Relaxed surfaces of TaCoB (Pnma)

Miller indices refer to the conventional cell with roughly a = 6.0 Å, b = 3.2 Å, c = 6.8 Å. A slab's termination, or an adsorbate's site, needn't be the most stable one. Unless it was free, the lattice is the bulk crystal's, which may come from another functional.

A (210) slab (20 B, 20 Co and 20 Ta atoms, net moment 11.5 μB), relaxed in r2SCAN:
60
Lattice="6.7282 0 0 0 8.8035 0 0 0 24.9011" pbc="T T F"
B 4.212 0.498 7.618
B 5.88 4.9 7.618
Ta 5.453 2.598 7.76
Ta 4.64 6.999 7.76
Co 6.266 0.157 8.159
Co 3.004 2.106 8.199
Co 3.826 4.559 8.159
Co 0.36 6.507 8.199
B 0.932 1.685 8.521
Ta 1.197 4.075 8.51
B 2.432 6.086 8.521
Ta 2.167 8.476 8.51
B 4.185 2.946 9.684
B 5.907 7.348 9.684
Ta 4.546 0.568 9.928
Ta 5.547 4.97 9.928
Co 6.325 2.386 10.078
Co 3.767 6.788 10.078
Co 0.43 0.098 10.385
Co 2.934 4.5 10.385
Ta 2.136 2.02 10.678
Ta 1.228 6.421 10.678
B 0.822 4.025 10.878
B 2.542 8.426 10.878
B 5.918 1.006 11.849
B 4.174 5.408 11.849
Ta 4.598 3.027 12.024
Ta 5.495 7.429 12.024
Co 3.751 0.523 12.395
Co 6.341 4.925 12.395
Co 0.387 2.594 12.506
Co 2.977 6.996 12.506
Ta 1.234 0.09 12.877
Ta 2.13 4.491 12.877
B 2.554 2.11 13.052
B 0.81 6.512 13.052
B 5.906 3.494 14.023
B 4.186 7.896 14.023
Ta 5.5 1.097 14.223
Ta 4.592 5.499 14.223
Co 3.794 3.019 14.517
Co 6.298 7.421 14.517
Co 2.961 0.731 14.823
Co 0.403 5.133 14.823
Ta 1.181 2.549 14.973
Ta 2.183 6.951 14.973
B 0.821 0.171 15.218
B 2.543 4.572 15.218
B 4.297 1.432 16.38
Ta 5.531 3.444 16.391
B 5.796 5.834 16.38
Ta 4.561 7.846 16.391
Co 6.368 1.011 16.702
Co 2.902 2.959 16.742
Co 3.725 5.413 16.702
Co 0.462 7.361 16.742
Ta 2.089 0.519 17.141
Ta 1.275 4.921 17.141
B 0.848 2.619 17.283
B 2.516 7.02 17.283

A (112) slab (20 B, 20 Co and 20 Ta atoms, net moment 8.5 μB), relaxed in r2SCAN:
60
Lattice="6.6638 0 0 3.3109 8.8563 0 0 0 24.8467" pbc="T T F"
Co 7.131 8.273 7.568
B 1.743 4.326 7.703
B 5.835 6.571 7.692
Ta 5.484 1.346 7.937
Ta 3.579 5.815 7.858
Co 1.322 2.391 8.04
Co 3.585 3.311 8.067
Ta 6.076 4.268 8.283
Ta 4.664 8.556 8.417
B 3.158 1.295 8.473
Co 7.76 6.169 8.473
B 9.064 7.889 8.491
B 6.753 2.419 9.702
Co 5.537 6.419 9.686
B 4.266 4.753 9.817
Ta 1.929 4.019 10.01
Ta 7.193 8.344 10.048
Co 6.34 0.426 10.194
Co 1.977 1.44 10.236
Ta 4.436 2.382 10.409
Ta 3.002 6.705 10.528
B 7.373 6.022 10.678
Co 6.13 4.313 10.816
B 4.863 8.287 10.767
Co 3.864 4.529 11.833
B 5.097 0.593 11.911
B 2.602 2.832 11.955
Ta 6.956 2.132 12.118
Ta 5.525 6.475 12.234
Co 8.017 7.419 12.393
Co 3.613 8.421 12.454
Ta 2.794 0.509 12.612
Ta 8.027 4.852 12.728
B 5.717 4.152 12.892
B 3.222 6.391 12.935
Co 4.456 2.455 13.014
Co 2.189 2.671 14.031
B 6.767 7.553 14.08
B 0.946 0.962 14.169
Ta 5.318 0.279 14.319
Ta 3.884 4.602 14.438
Co 6.342 5.544 14.611
Co 8.643 6.558 14.653
Ta 6.391 2.965 14.837
Ta 4.438 7.496 14.799
B 4.053 2.231 15.029
B 8.23 4.564 15.145
Co 2.782 0.564 15.16
Co 0.56 0.815 16.374
B 5.161 5.689 16.374
Ta 6.967 7.285 16.43
B 9.23 7.952 16.356
Ta 2.243 2.716 16.564
Co 4.734 3.673 16.78
Co 6.997 4.593 16.807
Ta 2.835 5.638 16.91
Ta 4.74 1.169 16.989
B 6.576 2.658 17.144
B 2.485 0.413 17.155
Co 4.499 7.567 17.278

A (201) slab (16 B, 16 Co and 16 Ta atoms, net moment 5.9 μB), relaxed in r2SCAN:
48
Lattice="3.3214 0 0 0 14.6441 0 0 0 24.7073" pbc="T T F"
Co 2.491 14.634 7.462
Co 0.83 11.193 7.737
B 0.83 13.435 7.663
Ta 0.83 1.986 7.787
Ta 0.83 8.468 8.055
B 0.83 4.42 8.38
B 2.491 10.103 8.583
Ta 2.491 6.126 8.665
Co 2.491 3.486 8.927
Ta 2.491 12.578 9.09
Co 0.83 0.005 9.293
B 2.491 1.266 9.321
Co 2.491 8.495 10.031
B 0.83 7.144 10.071
Co 0.83 4.883 10.312
Ta 0.83 10.47 10.307
Ta 0.83 2.334 10.721
B 0.83 12.923 10.834
B 2.491 4.025 11.292
Ta 2.491 14.615 11.384
Ta 2.491 6.414 11.695
Co 2.491 11.989 11.751
Co 0.83 8.401 11.91
B 2.491 9.713 11.912
B 0.83 1.027 12.795
Co 2.491 2.34 12.797
Ta 0.83 4.327 13.013
Co 0.83 13.396 12.956
Ta 0.83 10.77 13.324
B 0.83 6.716 13.416
B 2.491 12.462 13.874
Ta 2.491 8.406 13.986
Ta 2.491 0.27 14.401
Co 2.491 5.857 14.396
B 2.491 3.597 14.637
Co 0.83 2.245 14.676
B 0.83 9.474 15.386
Co 2.491 10.735 15.414
Ta 0.83 12.807 15.618
Co 0.83 7.255 15.78
Ta 0.83 4.614 16.042
B 0.83 0.638 16.124
B 2.491 6.32 16.327
Ta 2.491 2.272 16.652
Ta 2.491 8.755 16.92
B 2.491 11.95 17.044
Co 2.491 14.192 16.97
Co 0.83 10.75 17.245

A (012) slab (20 B, 20 Co and 20 Ta atoms, net moment 8.7 μB), relaxed in r2SCAN:
60
Lattice="5.7771 0 0 0 9.4549 0 0 0 26.1496" pbc="T T F"
Co 2.136 7.945 7.589
Ta 3.032 0.836 7.667
B 1.676 5.91 7.913
B 4.131 8.233 7.91
Co 3.674 6.262 8.095
Ta 2.755 3.812 8.178
Co 0.827 2.016 8.595
Ta 5.69 4.381 8.678
B 4.44 2.353 8.907
B 1.297 9.431 8.922
Co 4.955 0.29 9.116
Ta 0.136 7.298 9.138
Co 2.088 5.593 9.887
Ta 3.02 7.976 9.955
B 4.206 5.825 10.052
B 1.569 3.58 10.193
Ta 2.74 1.423 10.384
Co 3.717 3.831 10.457
Co 0.801 9.172 10.945
Ta 5.619 2.109 11.03
B 1.285 7.136 11.33
B 4.463 9.447 11.255
Ta 0.133 5.015 11.549
Co 4.942 7.416 11.583
Co 2.053 3.252 12.181
Ta 3.033 5.667 12.239
B 1.564 1.225 12.512
B 4.217 3.566 12.489
Co 3.717 1.525 12.783
Ta 2.743 8.588 12.767
Co 0.828 6.823 13.367
Ta 5.631 9.215 13.383
B 4.452 7.124 13.637
B 1.328 4.783 13.661
Ta 0.145 2.682 13.911
Co 4.941 5.097 13.969
Co 2.053 0.932 14.567
Ta 3.022 3.333 14.6
B 4.173 1.213 14.82
B 1.574 8.356 14.895
Ta 2.731 6.239 15.119
Co 3.69 8.631 15.204
Co 0.829 4.518 15.693
Ta 5.628 6.926 15.765
B 4.458 4.768 15.957
B 1.317 2.524 16.097
Ta 0.131 0.373 16.195
Co 4.976 2.756 16.262
Ta 3.024 1.05 17.012
Co 2.067 8.059 17.034
B 1.551 5.996 17.242
B 4.186 8.373 17.228
Ta 2.801 3.968 17.472
Co 3.715 6.333 17.554
Ta 5.643 4.536 17.971
Co 0.786 2.087 18.055
B 1.242 0.116 18.239
B 4.564 2.439 18.237
Ta 0.143 7.512 18.483
Co 5.025 0.404 18.561

A (111) slab (16 B, 16 Co and 16 Ta atoms, net moment 3.8 μB), relaxed in r2SCAN with the first 18 atoms held:
48
Lattice="6.6638 0 0 1.6555 7.3185 0 0 0 25.3716" pbc="T T F"
B 6.764 1.854 10.736
Co 6.121 3.974 11.241
Ta 4.449 2.004 11.436
Co 1.961 1.059 11.559
Co 6.358 0.074 11.804
Ta 5.526 6.447 11.927
Co 3.854 4.477 12.122
B 3.211 6.597 12.627
B 2.605 2.888 12.744
Ta 1.366 5.04 12.891
Ta 6.953 2.278 13.119
B 5.715 4.43 13.266
B 5.109 0.721 13.383
Co 4.465 2.842 13.888
Ta 2.794 0.871 14.083
Co 1.961 7.244 14.206
Co 6.358 6.26 14.451
Ta 3.87 5.315 14.574
B 5.803 5.216 7.657
Ta 4.598 7.276 7.778
Ta 3.574 4.557 7.95
B 2.435 6.672 8.102
B 1.78 2.998 8.218
Co 7.77 5.096 8.442
Co 3.616 2.197 8.809
Ta 6.082 3.15 8.831
Co 1.305 1.221 9.067
Ta 5.536 0.232 9.308
Co 5.535 5.639 9.541
B 3.228 0.425 10.013
B 4.261 4.056 10.125
Ta 3.011 6.14 10.301
Ta 1.948 3.411 10.508
B 7.376 5.53 10.599
Co 2.203 3.339 14.789
B 1.568 5.522 15.277
B 0.918 1.72 15.395
Ta 6.412 3.89 15.444
Ta 5.282 1.125 15.751
B 4.08 3.272 15.899
B 5.131 6.879 16.116
Co 2.818 1.682 16.471
Ta 2.839 7.071 16.663
Co 6.986 6.044 16.845
Ta 2.315 4.23 17.086
Co 4.758 5 17.085
Co 7.039 2.331 17.385
B 6.713 4.349 17.703
